Relaxed point defects in ZrCaCu2O4 (Pbcm)

Each is one defect in a periodic cell, named by the atoms that it adds and removes. Nearby atoms may have rearranged, and its site needn't be the most stable one. Unless it was free, the lattice is the bulk crystal's, which may come from another functional.

One interstitial Zr atom (Ca16Cu32O64Zr17, charge +4), loosely relaxed in r2SCAN:
129
Lattice="-6.8973 0 11.449 -6.8973 0 -11.449 -6.8973 -11.6773 0" pbc="T T T"
Cu -14.506 -11.276 -8.588
Cu -13.13 -8.392 -8.594
Cu -11.366 -5.253 -8.592
Cu -9.4 -2.262 -8.591
O -14.525 -11.281 -6.762
O -11.396 -11.1 -6.799
O -13.066 -8.388 -6.778
O -9.303 -8.181 -6.78
O -7.629 -5.451 -6.759
O -11.388 -5.241 -6.794
O -6.203 -2.529 -6.761
O -9.324 -2.291 -6.787
Ca -4.361 -1.491 -5.762
Zr -12.917 -10.254 -5.713
Ca -9.508 -10.223 -5.698
Zr -14.688 -7.38 -5.716
Ca -11.191 -7.308 -5.737
Zr -7.797 -7.298 -5.714
Zr -12.906 -4.391 -5.743
Ca -9.497 -4.381 -5.726
Zr -6.044 -4.402 -5.713
Zr -7.782 -1.47 -5.705
Ca -11.148 -1.42 -5.624
O -13.149 -6.215 -4.793
O -11.421 -9.363 -4.667
O -14.548 -9.151 -4.711
O -9.317 -6.438 -4.654
O -11.44 -3.481 -4.699
O -7.639 -3.32 -4.671
O -6.156 -0.426 -4.687
O -9.268 -0.589 -4.595
Cu -11.458 -9.345 -2.86
Cu -7.573 -9.175 -2.871
Cu -14.467 -9.134 -2.873
Cu -13.22 -6.239 -2.931
Cu -11.499 -3.467 -2.878
Cu -4.618 -3.465 -2.858
Cu -2.336 -0.67 -2.944
Cu -6.225 -0.482 -2.852
Cu -9.196 -6.414 -2.849
Cu -6.323 -6.228 -2.796
Cu -7.55 -3.286 -2.832
Cu -9.234 -0.672 -2.78
O -18.324 -9.371 -1.065
O -11.387 -9.373 -1.053
O -16.212 -6.447 -1.095
O -13.093 -6.242 -1.091
O -11.399 -3.507 -1.069
O -14.534 -3.327 -1.079
O -2.372 -0.594 -1.13
O -14.519 -9.185 -1.05
O -7.656 -9.196 -1.037
O -9.26 -6.398 -1.027
O -4.548 -3.482 -1.038
O -7.595 -3.284 -0.977
O -13.052 -0.432 -1.042
O -6.19 -0.447 -1.007
O -6.259 -6.216 -0.933
O -9.334 -0.727 -0.948
Zr -7.794 -7.421 -0.071
Ca -4.253 -1.428 -0.103
Zr -19.811 -10.269 -0.005
Ca -9.52 -10.259 0.025
Ca -16.403 -10.222 -0.041
Zr -12.918 -10.182 0.007
Ca -18.089 -7.313 0
Zr -14.695 -7.305 -0.024
Ca -11.21 -7.285 -0.033
Zr -12.939 -4.401 -0.027
Ca -9.524 -4.363 -0.036
Zr -6.01 -4.386 0.011
Ca -11.257 -1.507 0.034
Zr -7.736 -1.428 0.018
O -7.626 -11.298 1.033
O -14.536 -11.248 1.041
O -6.184 -8.392 1.036
O -13.067 -8.348 1.028
O -16.201 -8.18 1.046
O -14.527 -5.454 1.018
O -11.409 -5.235 1.045
O -13.102 -2.537 1.036
O -18.286 -11.111 1.067
O -11.419 -11.127 1.063
O -9.304 -8.163 1.061
O -4.491 -5.245 1.058
O -2.425 -2.301 1.052
O -7.655 -5.013 1.384
O -6.281 -2.608 1.357
O -9.007 -2.47 1.434
Cu -11.421 -11.308 2.86
Cu -18.275 -11.158 2.86
Cu -14.602 -11.162 2.857
Cu -13.142 -8.287 2.86
Cu -16.13 -8.189 2.859
Cu -9.216 -8.123 2.859
Cu -7.485 -6.335 2.851
Cu -14.465 -5.506 2.855
Cu -11.512 -5.267 2.857
Zr -7.68 -3.415 2.854
Cu -13.092 -2.521 2.864
Cu -4.989 -2.147 2.858
Cu -9.62 -1.176 2.856
O -7.657 -5.043 4.344
O -6.284 -2.616 4.349
O -9.006 -2.474 4.275
O -14.537 -11.248 4.67
O -11.41 -11.123 4.654
O -13.064 -8.346 4.691
O -9.323 -8.167 4.653
O -11.409 -5.233 4.668
Zr -12.919 -10.186 5.7
Ca -9.516 -10.249 5.71
Ca -9.529 -4.356 5.747
Zr -7.739 -1.425 5.695
Ca -11.212 -7.278 5.756
O -9.256 -6.391 6.725
O -7.596 -3.284 6.678
O -9.332 -0.724 6.67
O -6.194 -0.449 6.721
O -11.398 -9.374 6.77
O -14.52 -9.184 6.756
O -13.094 -6.238 6.812
O -11.405 -3.501 6.781
Cu -9.188 -6.412 8.545
Cu -7.548 -3.294 8.529
Cu -11.471 -9.364 8.578
Cu -6.238 -0.482 8.569
Ca -9.499 -4.385 11.425
Zr -7.781 -1.485 11.416

One interstitial Zr atom (Ca16Cu32O64Zr17, charge +3, atomic moments summing to 0.8 μB), loosely relaxed in r2SCAN:
129
Lattice="-6.8973 0 11.449 -6.8973 0 -11.449 -6.8973 -11.6773 0" pbc="T T T"
Cu -14.511 -11.278 -8.591
Cu -13.196 -8.333 -8.597
Cu -11.373 -5.231 -8.592
Cu -9.409 -2.276 -8.591
O -14.522 -11.299 -6.76
O -11.394 -11.102 -6.796
O -12.98 -8.437 -6.763
O -9.294 -8.159 -6.772
O -7.632 -5.462 -6.75
O -11.386 -5.238 -6.789
O -6.199 -2.546 -6.765
O -9.326 -2.309 -6.786
Ca -16.407 -10.262 -5.69
Zr -12.917 -10.246 -5.692
Ca -9.507 -10.218 -5.711
Ca -11.194 -7.311 -5.706
Zr -7.799 -7.299 -5.673
Zr -12.914 -4.394 -5.741
Ca -9.5 -4.386 -5.701
Zr -7.775 -1.479 -5.717
Ca -11.156 -1.428 -5.642
O -14.537 -9.124 -4.768
O -13.186 -6.224 -4.839
O -11.391 -9.38 -4.657
O -11.448 -3.476 -4.693
O -7.633 -3.331 -4.673
O -6.154 -0.45 -4.685
O -9.313 -6.44 -4.598
O -9.268 -0.626 -4.593
Cu -13.234 -6.241 -2.966
Cu -11.462 -9.367 -2.86
Cu -14.477 -9.105 -2.924
Cu -11.508 -3.447 -2.873
Cu -4.612 -3.444 -2.857
Cu -2.335 -0.697 -2.949
Cu -6.227 -0.486 -2.852
Cu -7.574 -9.115 -2.834
Cu -9.177 -6.417 -2.781
Cu -6.334 -6.234 -2.769
Cu -7.545 -3.28 -2.836
Cu -9.233 -0.693 -2.78
O -18.288 -9.39 -1.079
O -11.408 -9.383 -1.061
O -14.516 -9.185 -1.085
O -16.215 -6.446 -1.138
O -13.091 -6.24 -1.119
O -11.399 -3.505 -1.064
O -14.531 -3.339 -1.07
O -2.372 -0.636 -1.136
O -7.64 -9.147 -0.987
O -9.199 -6.414 -0.952
O -4.552 -3.479 -1.038
O -7.596 -3.274 -0.984
O -9.339 -0.719 -0.95
O -13.048 -0.463 -1.042
O -6.189 -0.438 -1.008
O -6.292 -6.225 -0.896
Zr -14.699 -7.306 -0.067
Ca -11.199 -7.294 -0.059
Ca -4.263 -1.434 -0.086
Zr -19.808 -10.26 -0.041
Ca -9.515 -10.274 -0.043
Ca -16.405 -10.222 -0.03
Zr -12.918 -10.179 0.023
Ca -18.094 -7.32 -0.028
Zr -12.936 -4.417 -0.026
Ca -9.518 -4.359 -0.038
Zr -6.021 -4.394 0.008
Zr -7.732 -1.423 0.005
Ca -11.248 -1.506 0.059
Zr -7.802 -7.42 0.176
O -7.624 -11.307 1.025
O -14.536 -11.24 1.037
O -6.089 -8.449 1.018
O -13.085 -8.341 1.019
O -9.413 -8.277 1.044
O -16.19 -8.165 1.038
O -14.527 -5.468 1.012
O -11.405 -5.247 1.044
O -13.099 -2.554 1.037
O -18.289 -11.112 1.066
O -11.412 -11.124 1.059
O -4.493 -5.244 1.053
O -2.429 -2.317 1.054
O -6.268 -2.56 1.346
O -7.66 -4.917 1.399
O -9.019 -2.426 1.432
Cu -7.578 -6.289 2.838
Cu -11.415 -11.295 2.859
Cu -18.274 -11.133 2.86
Cu -14.6 -11.142 2.856
Cu -13.183 -8.276 2.857
Cu -16.126 -8.179 2.858
Cu -9.149 -8.175 2.855
Cu -14.463 -5.513 2.856
Cu -11.499 -5.283 2.859
Zr -7.672 -3.346 2.861
Cu -13.094 -2.541 2.862
Cu -4.986 -2.149 2.859
Cu -9.646 -1.145 2.859
O -7.659 -4.942 4.325
O -9.02 -2.428 4.286
O -6.27 -2.564 4.37
O -14.537 -11.24 4.672
O -11.406 -11.121 4.657
O -13.079 -8.335 4.693
O -9.419 -8.265 4.666
O -11.404 -5.243 4.672
Zr -7.798 -7.392 5.502
Zr -12.92 -10.177 5.683
Zr -12.938 -4.414 5.74
Ca -11.251 -1.494 5.664
Zr -7.732 -1.416 5.711
Ca -11.2 -7.288 5.78
Ca -9.521 -4.354 5.755
O -9.192 -6.413 6.661
O -7.597 -3.273 6.689
O -9.337 -0.714 6.669
O -6.188 -0.435 6.727
O -11.413 -9.384 6.774
O -14.517 -9.183 6.781
O -13.09 -6.235 6.835
O -11.401 -3.499 6.781
Cu -9.176 -6.421 8.493
Cu -7.543 -3.286 8.54
Cu -11.469 -9.382 8.574
Cu -6.226 -0.49 8.573
Ca -9.502 -4.394 11.415
Zr -7.774 -1.491 11.431

O in place of one Ca atom (Ca15Cu32O65Zr16, charge -2), loosely relaxed in r2SCAN:
128
Lattice="-6.8973 0 11.449 -6.8973 0 -11.449 -6.8973 -11.6773 0" pbc="T T T"
Ca -9.501 -4.446 -11.378
Cu -14.461 -11.345 -8.601
Cu -13.103 -8.295 -8.594
Cu -11.435 -5.347 -8.59
Cu -9.238 -2.345 -8.591
O -14.488 -11.313 -6.777
O -13.017 -8.333 -6.766
O -11.388 -5.285 -6.778
O -6.157 -2.522 -6.763
O -9.275 -2.335 -6.787
O -11.325 -11.101 -6.735
O -7.603 -5.473 -6.748
O -9.311 -8.222 -6.609
Zr -12.899 -10.23 -5.781
Ca -9.486 -4.389 -5.77
Zr -12.91 -4.392 -5.742
Ca -11.184 -1.476 -5.741
Zr -7.762 -1.473 -5.694
Ca -9.488 -10.248 -5.608
Ca -11.191 -7.302 -5.626
Zr -7.752 -7.312 -5.634
O -14.544 -9.197 -4.8
O -13.083 -6.24 -4.697
O -11.385 -3.534 -4.683
O -7.618 -3.349 -4.702
O -9.307 -0.566 -4.733
O -6.156 -0.415 -4.703
O -11.43 -9.376 -4.648
O -9.283 -6.379 -4.649
Cu -14.356 -9.081 -2.996
Cu -13.159 -6.265 -2.869
Cu -6.227 -6.317 -2.863
Cu -11.452 -3.493 -2.868
Cu -4.543 -3.525 -2.859
Cu -7.596 -3.323 -2.864
Cu -9.198 -0.71 -2.936
Cu -2.367 -0.658 -2.851
Cu -6.221 -0.47 -2.873
Cu -11.468 -9.349 -2.843
Cu -7.559 -9.159 -2.825
Cu -9.227 -6.411 -2.849
O -14.233 -9.06 -1.21
O -9.255 -0.813 -1.165
O -16.185 -6.399 -1.116
O -9.324 -6.435 -1.051
O -13.069 -6.24 -1.051
O -4.473 -3.557 -1.056
O -11.398 -3.492 -1.067
O -2.431 -0.637 -1.056
O -6.174 -0.43 -1.057
O -11.372 -9.376 -1.042
O -7.724 -9.17 -1.009
O -6.194 -6.285 -1.046
O -14.544 -3.354 -1.035
O -7.604 -3.365 -1.039
O -13.11 -0.444 -1.05
Ca -18.066 -7.428 -0.123
Zr -14.694 -7.358 -0.079
Zr -19.82 -10.242 0.014
Zr -12.999 -10.231 -0.021
Ca -9.535 -10.242 0.008
Ca -11.23 -7.325 -0.009
Zr -7.792 -7.329 -0.004
Zr -12.919 -4.378 -0.003
Ca -9.5 -4.359 -0.024
Zr -6.022 -4.411 -0.014
Ca -4.326 -1.482 0.001
Zr -0.888 -1.479 -0.002
Ca -11.144 -1.369 -0.032
Zr -7.808 -1.43 0.011
O -16.196 -8.7 0.557
O -7.707 -11.318 1.028
O -11.405 -11.099 1.026
O -6.182 -8.345 1.034
O -14.457 -5.43 1.033
O -7.642 -5.448 1.026
O -11.381 -5.248 1.046
O -6.166 -2.573 1.036
O -13.07 -2.515 1.028
O -14.372 -11.377 1.095
O -18.504 -11.166 1.148
O -13.126 -8.364 1.056
O -9.334 -8.161 1.056
O -4.535 -5.315 1.053
O -2.421 -2.356 1.058
O -9.317 -2.337 1.079
O -16.272 -7.423 1.373
Cu -11.499 -11.128 2.819
Cu -9.244 -8.146 2.847
Cu -7.577 -5.45 2.848
Cu -11.45 -5.265 2.85
Cu -14.419 -11.354 2.901
Cu -18.434 -11.166 2.923
Cu -13.17 -8.345 2.869
Cu -14.45 -5.483 2.862
Cu -13.11 -2.476 2.855
Cu -6.258 -2.51 2.859
Cu -9.235 -2.347 2.872
Cu -16.142 -7.815 3.108
O -11.413 -11.129 4.623
O -9.296 -8.15 4.641
O -14.554 -11.275 4.724
O -13.091 -8.354 4.697
O -7.617 -5.434 4.674
O -11.376 -5.248 4.654
O -6.164 -2.528 4.689
O -9.292 -2.347 4.679
Ca -9.489 -10.238 5.609
Zr -12.908 -10.24 5.687
Ca -11.183 -7.304 5.691
Zr -7.766 -7.309 5.697
Zr -12.907 -4.386 5.693
Ca -9.491 -4.392 5.723
Ca -11.185 -1.482 5.732
Zr -7.766 -1.477 5.72
O -11.347 -9.372 6.672
O -9.292 -6.443 6.738
O -6.154 -0.423 6.746
O -14.469 -9.185 6.794
O -13.03 -6.25 6.762
O -11.396 -3.538 6.779
O -7.616 -3.344 6.754
O -9.293 -0.656 6.797
Cu -11.558 -9.339 8.462
Cu -9.201 -6.418 8.539
Cu -7.596 -3.345 8.588
Cu -6.233 -0.468 8.579
O -11.686 -9.357 10.226

O in place of one Ca atom (Ca15Cu32O65Zr16, charge -4), loosely relaxed in r2SCAN:
128
Lattice="-6.8973 0 11.449 -6.8973 0 -11.449 -6.8973 -11.6773 0" pbc="T T T"
Zr -7.583 -1.343 -11.127
Cu -13.223 -8.302 -8.577
Cu -11.388 -5.368 -8.593
Cu -11.961 -11.553 -8.468
Cu -14.612 -11.18 -8.528
Cu -9.182 -2.353 -8.527
O -11.36 -11.125 -6.785
O -13.026 -8.325 -6.758
O -7.611 -5.405 -6.804
O -11.384 -5.253 -6.777
O -14.541 -11.291 -6.698
O -9.356 -8.2 -6.734
O -6.143 -2.482 -6.668
O -9.251 -2.334 -6.724
Zr -12.905 -10.22 -5.806
Ca -9.496 -10.242 -5.715
Ca -11.187 -7.298 -5.669
Zr -12.906 -4.378 -5.729
Ca -9.484 -4.378 -5.725
Zr -7.763 -1.459 -5.62
Ca -4.281 -1.461 -5.61
O -14.519 -9.155 -4.751
O -11.41 -9.382 -4.688
O -9.251 -6.422 -4.724
O -13.071 -6.241 -4.709
O -11.386 -3.508 -4.67
O -9.354 -0.555 -4.714
O -6.15 -0.374 -4.678
O -7.612 -3.356 -4.646
Cu -11.46 -9.335 -2.874
Cu -7.713 -9.244 -2.925
Cu -14.368 -9.094 -2.93
Cu -9.177 -6.398 -2.92
Cu -13.084 -6.288 -2.883
Cu -6.182 -6.199 -2.949
Cu -11.381 -3.379 -2.854
Cu -9.113 -0.702 -2.94
Cu -6.18 -0.406 -2.852
Cu -4.496 -3.546 -2.799
Cu -7.53 -3.328 -2.8
Cu -2.237 -0.655 -2.772
O -6.261 -5.98 -1.155
O -9.037 -0.779 -1.186
O -11.422 -9.332 -1.079
O -7.965 -9.277 -1.121
O -14.343 -9.097 -1.127
O -16.173 -6.517 -1.111
O -9.244 -6.372 -1.127
O -12.949 -6.237 -1.08
O -13.158 -0.406 -1.077
O -4.413 -3.545 -0.997
O -14.451 -3.265 -1.032
O -11.289 -3.309 -1.05
O -7.508 -3.321 -0.969
O -2.28 -0.678 -0.972
O -6.077 -0.412 -1.037
Zr -7.603 -7.406 -0.313
Zr -14.589 -7.317 -0.067
Zr -12.838 -4.322 -0.129
Ca -10.986 -1.016 -0.072
Zr -12.971 -10.217 -0.001
Ca -9.607 -10.217 -0.008
Zr -6.057 -10.217 0.012
Ca -11.09 -7.281 -0.012
Ca -16.307 -4.424 -0.001
Ca -9.413 -4.326 0.006
Ca -4.188 -1.471 0.01
O -17.958 -10.223 0.059
Ca -17.891 -7.732 0.086
Zr -5.941 -4.438 0.12
Zr -7.684 -1.438 0.063
O -12.977 -8.344 1.03
O -9.186 -8.075 0.975
O -7.558 -5.481 1.032
O -14.406 -5.438 0.966
O -11.313 -5.209 0.994
O -14.338 -11.339 1.125
O -11.419 -11.097 1.076
O -7.959 -11.131 1.116
O -6.272 -8.334 1.075
O -4.393 -5.437 1.053
O -6.048 -2.523 1.077
O -2.341 -2.368 1.129
O -9.267 -2.234 1.116
O -15.936 -7.973 1.187
O -13.175 -2.807 1.161
O -12.576 -0.298 1.362
Cu -13.077 -8.35 2.846
Cu -9.138 -8.102 2.773
Cu -7.567 -5.51 2.847
Cu -14.423 -5.428 2.797
Cu -11.397 -5.209 2.797
Cu -14.359 -11.343 2.928
Cu -11.459 -11.101 2.872
Cu -16.013 -8.053 2.941
Cu -6.181 -2.477 2.88
Cu -9.24 -2.266 2.917
Cu -13.078 -2.587 2.952
O -9.271 -8.157 4.596
O -11.378 -5.2 4.621
O -14.518 -11.287 4.747
O -11.409 -11.062 4.684
O -13.048 -8.38 4.671
O -7.618 -5.417 4.683
O -6.174 -2.515 4.708
O -9.312 -2.308 4.729
Zr -14.659 -7.302 5.623
Ca -11.179 -7.297 5.609
Ca -9.496 -10.195 5.703
Zr -7.775 -7.298 5.685
Zr -12.898 -4.379 5.722
Ca -9.488 -4.379 5.723
Ca -4.289 -1.462 5.673
Zr -12.906 -10.214 5.793
Zr -7.775 -1.46 5.775
O -14.542 -9.15 6.693
O -9.315 -6.448 6.725
O -13.041 -6.275 6.669
O -11.357 -9.313 6.771
O -11.379 -3.559 6.826
O -7.618 -3.344 6.766
O -6.128 -0.428 6.756
O -9.274 -0.595 6.854
Cu -11.944 -8.917 8.463
Cu -9.242 -6.489 8.538
Cu -7.566 -3.242 8.602
Cu -6.324 -0.449 8.576
O -12.538 -8.518 10.09

O in place of one Ca atom (Ca15Cu32O65Zr16, charge -1, atomic moments summing to 1 μB), loosely relaxed in r2SCAN:
128
Lattice="-6.8973 0 11.449 -6.8973 0 -11.449 -6.8973 -11.6773 0" pbc="T T T"
Ca -9.502 -4.445 -11.381
Cu -14.458 -11.344 -8.603
Cu -13.1 -8.297 -8.593
Cu -11.452 -5.351 -8.592
Cu -9.237 -2.344 -8.594
O -14.487 -11.307 -6.779
O -13.013 -8.338 -6.767
O -11.39 -5.284 -6.78
O -6.152 -2.523 -6.764
O -9.28 -2.335 -6.791
O -11.33 -11.099 -6.736
O -7.603 -5.47 -6.749
O -9.311 -8.219 -6.615
Zr -12.901 -10.23 -5.777
Ca -9.488 -4.389 -5.77
Zr -12.909 -4.391 -5.74
Ca -11.186 -1.477 -5.742
Zr -7.758 -1.477 -5.716
Ca -9.487 -10.248 -5.616
Ca -11.19 -7.3 -5.629
Zr -7.752 -7.308 -5.641
O -14.538 -9.189 -4.791
O -13.085 -6.243 -4.696
O -11.384 -3.534 -4.682
O -7.617 -3.342 -4.703
O -9.299 -0.574 -4.73
O -6.162 -0.415 -4.701
O -11.431 -9.378 -4.635
O -9.281 -6.381 -4.649
Cu -14.33 -9.072 -2.989
Cu -9.221 -6.408 -2.85
Cu -13.155 -6.265 -2.868
Cu -6.227 -6.314 -2.864
Cu -11.453 -3.493 -2.869
Cu -4.556 -3.509 -2.86
Cu -7.591 -3.321 -2.867
Cu -9.182 -0.707 -2.935
Cu -2.346 -0.654 -2.852
Cu -6.227 -0.462 -2.872
Cu -11.512 -9.356 -2.831
Cu -7.55 -9.163 -2.827
O -18.577 -9.363 -1.213
O -14.234 -9.06 -1.207
O -9.255 -0.822 -1.17
O -16.183 -6.403 -1.126
O -9.324 -6.44 -1.054
O -13.067 -6.239 -1.051
O -4.475 -3.554 -1.059
O -11.398 -3.491 -1.069
O -2.429 -0.636 -1.059
O -6.18 -0.425 -1.058
O -11.38 -9.38 -1.038
O -7.72 -9.172 -1.013
O -6.194 -6.286 -1.047
O -14.543 -3.355 -1.038
O -7.603 -3.363 -1.044
O -13.109 -0.44 -1.05
Ca -18.068 -7.428 -0.119
Zr -14.692 -7.352 -0.075
Zr -19.826 -10.244 0.022
Zr -13.006 -10.233 -0.004
Ca -9.533 -10.244 0.009
Ca -11.228 -7.324 0
Zr -7.792 -7.327 0
Zr -12.916 -4.375 -0.001
Ca -9.501 -4.359 -0.027
Zr -6.021 -4.412 -0.015
Ca -4.325 -1.48 -0.002
Zr -0.887 -1.483 -0.007
Ca -11.145 -1.37 -0.031
Zr -7.805 -1.436 0.016
O -16.194 -8.696 0.564
O -7.706 -11.319 1.028
O -11.407 -11.097 1.03
O -6.183 -8.346 1.036
O -14.457 -5.428 1.031
O -7.642 -5.448 1.023
O -11.38 -5.246 1.047
O -6.167 -2.573 1.036
O -13.069 -2.513 1.028
O -14.376 -11.382 1.098
O -13.128 -8.362 1.056
O -9.331 -8.167 1.057
O -4.536 -5.314 1.051
O -2.421 -2.355 1.057
O -9.318 -2.335 1.08
O -18.5 -11.164 1.15
O -16.273 -7.414 1.37
Cu -11.513 -11.131 2.822
Cu -9.235 -8.166 2.848
Cu -7.575 -5.449 2.845
Cu -11.452 -5.262 2.85
Cu -14.412 -11.362 2.903
Cu -18.441 -11.17 2.923
Cu -13.17 -8.344 2.869
Cu -14.45 -5.481 2.86
Cu -13.107 -2.48 2.854
Cu -6.258 -2.508 2.859
Cu -9.233 -2.344 2.873
Cu -16.141 -7.801 3.104
O -11.408 -11.127 4.624
O -9.296 -8.16 4.641
O -14.554 -11.278 4.722
O -13.091 -8.355 4.695
O -7.617 -5.431 4.671
O -11.376 -5.248 4.654
O -6.166 -2.529 4.688
O -9.289 -2.343 4.678
Ca -9.489 -10.238 5.62
Zr -12.911 -10.242 5.677
Ca -11.183 -7.307 5.687
Zr -7.763 -7.305 5.676
Zr -12.905 -4.389 5.694
Ca -9.491 -4.391 5.721
Ca -11.182 -1.48 5.735
Zr -7.764 -1.478 5.727
O -11.356 -9.376 6.686
O -9.287 -6.449 6.733
O -6.152 -0.421 6.747
O -14.469 -9.184 6.794
O -13.03 -6.251 6.762
O -11.397 -3.536 6.781
O -7.617 -3.346 6.755
O -9.292 -0.652 6.798
Cu -11.59 -9.345 8.474
Cu -9.191 -6.43 8.531
Cu -7.593 -3.345 8.587
Cu -6.236 -0.463 8.579

O in place of one Ca atom (Ca15Cu32O65Zr16, charge -3, atomic moments summing to 0.9 μB), loosely relaxed in r2SCAN:
128
Lattice="-6.8973 0 11.449 -6.8973 0 -11.449 -6.8973 -11.6773 0" pbc="T T T"
Zr -7.757 -1.427 -11.345
Cu -14.464 -11.339 -8.608
Cu -13.153 -8.306 -8.577
Cu -11.408 -5.343 -8.588
Cu -9.216 -2.351 -8.588
O -14.463 -11.291 -6.768
O -7.606 -5.432 -6.753
O -11.375 -5.243 -6.777
O -9.275 -2.343 -6.78
O -13.043 -8.342 -6.749
O -9.299 -8.209 -6.671
O -6.133 -2.5 -6.747
O -11.28 -11.072 -6.63
Zr -12.892 -10.211 -5.723
Zr -14.658 -7.298 -5.7
Ca -11.179 -7.287 -5.708
Zr -7.749 -7.295 -5.704
Zr -12.901 -4.376 -5.733
Ca -9.482 -4.375 -5.725
Ca -11.18 -1.462 -5.739
Zr -7.751 -1.459 -5.725
Ca -9.468 -10.206 -5.562
O -9.305 -0.539 -4.771
O -14.549 -9.186 -4.743
O -9.277 -6.405 -4.666
O -13.053 -6.235 -4.691
O -11.382 -3.513 -4.67
O -7.606 -3.328 -4.694
O -6.163 -0.404 -4.686
O -11.42 -9.302 -4.641
Cu -9.156 -0.725 -2.988
Cu -14.421 -9.101 -2.922
Cu -9.214 -6.401 -2.859
Cu -13.098 -6.262 -2.861
Cu -6.219 -6.334 -2.861
Cu -4.498 -3.533 -2.855
Cu -11.407 -3.414 -2.858
Cu -7.539 -3.321 -2.855
Cu -6.203 -0.435 -2.863
Cu -11.502 -9.286 -2.842
Cu -7.556 -9.088 -2.842
Cu -2.322 -0.672 -2.83
O -9.125 -0.875 -1.228
O -11.417 -9.329 -1.051
O -14.369 -9.071 -1.117
O -16.191 -6.488 -1.073
O -9.319 -6.375 -1.062
O -4.45 -3.565 -1.05
O -11.348 -3.375 -1.056
O -13.146 -0.414 -1.053
O -6.128 -0.409 -1.05
O -7.801 -9.17 -1.028
O -13.017 -6.199 -1.047
O -6.198 -6.227 -1.042
O -7.535 -3.366 -1.023
O -14.521 -3.308 -1.043
O -2.408 -0.657 -1.042
Zr -7.767 -7.326 -0.076
Zr -12.879 -4.311 -0.051
Ca -11.063 -1.159 -0.066
Zr -19.815 -10.223 0.017
Zr -12.998 -10.215 -0.008
Ca -9.565 -10.216 -0.031
Zr -14.641 -7.319 -0.019
Ca -11.192 -7.276 0.003
Ca -16.364 -4.446 0.02
Zr -5.975 -4.45 0.028
Ca -9.469 -4.308 -0.016
Ca -4.287 -1.483 -0.004
Zr -7.734 -1.44 0.024
O -17.827 -10.251 0.064
Ca -17.97 -7.592 0.072
O -7.835 -11.244 1.027
O -11.404 -11.09 1.018
O -13.03 -8.351 1.049
O -9.318 -8.116 1.041
O -14.431 -5.395 1.022
O -7.62 -5.443 1.043
O -11.354 -5.194 1.037
O -13.113 -2.565 1.049
O -6.111 -2.568 1.047
O -14.354 -11.365 1.115
O -6.245 -8.342 1.061
O -4.457 -5.374 1.058
O -2.424 -2.382 1.066
O -9.288 -2.266 1.078
O -16.034 -7.874 1.234
O -19.094 -11.601 1.444
Cu -11.49 -11.125 2.809
Cu -9.232 -8.098 2.831
Cu -11.407 -5.225 2.84
Cu -14.413 -11.33 2.92
Cu -13.097 -8.324 2.862
Cu -7.558 -5.453 2.862
Cu -14.431 -5.433 2.855
Cu -6.192 -2.506 2.863
Cu -13.117 -2.432 2.865
Cu -9.228 -2.309 2.872
Cu -16.06 -8.027 2.994
Cu -18.609 -11.32 3.094
O -11.415 -11.133 4.612
O -9.257 -8.116 4.634
O -14.551 -11.254 4.74
O -13.062 -8.341 4.685
O -7.606 -5.431 4.695
O -11.374 -5.216 4.65
O -6.156 -2.513 4.694
O -9.292 -2.322 4.683
Ca -9.472 -10.226 5.556
Zr -12.89 -10.222 5.692
Ca -11.17 -7.283 5.657
Zr -12.901 -4.376 5.716
Ca -9.478 -4.377 5.717
Zr -7.759 -1.457 5.727
Ca -11.17 -1.469 5.792
O -11.291 -9.36 6.619
O -14.454 -9.148 6.768
O -9.3 -6.424 6.772
O -13.027 -6.246 6.752
O -11.373 -3.542 6.785
O -7.607 -3.329 6.755
O -9.265 -0.63 6.818
O -6.143 -0.402 6.752
Cu -11.68 -9.162 8.361
Cu -9.233 -6.44 8.583
Cu -7.572 -3.281 8.589
Cu -6.26 -0.448 8.582
O -12.106 -8.93 10.034
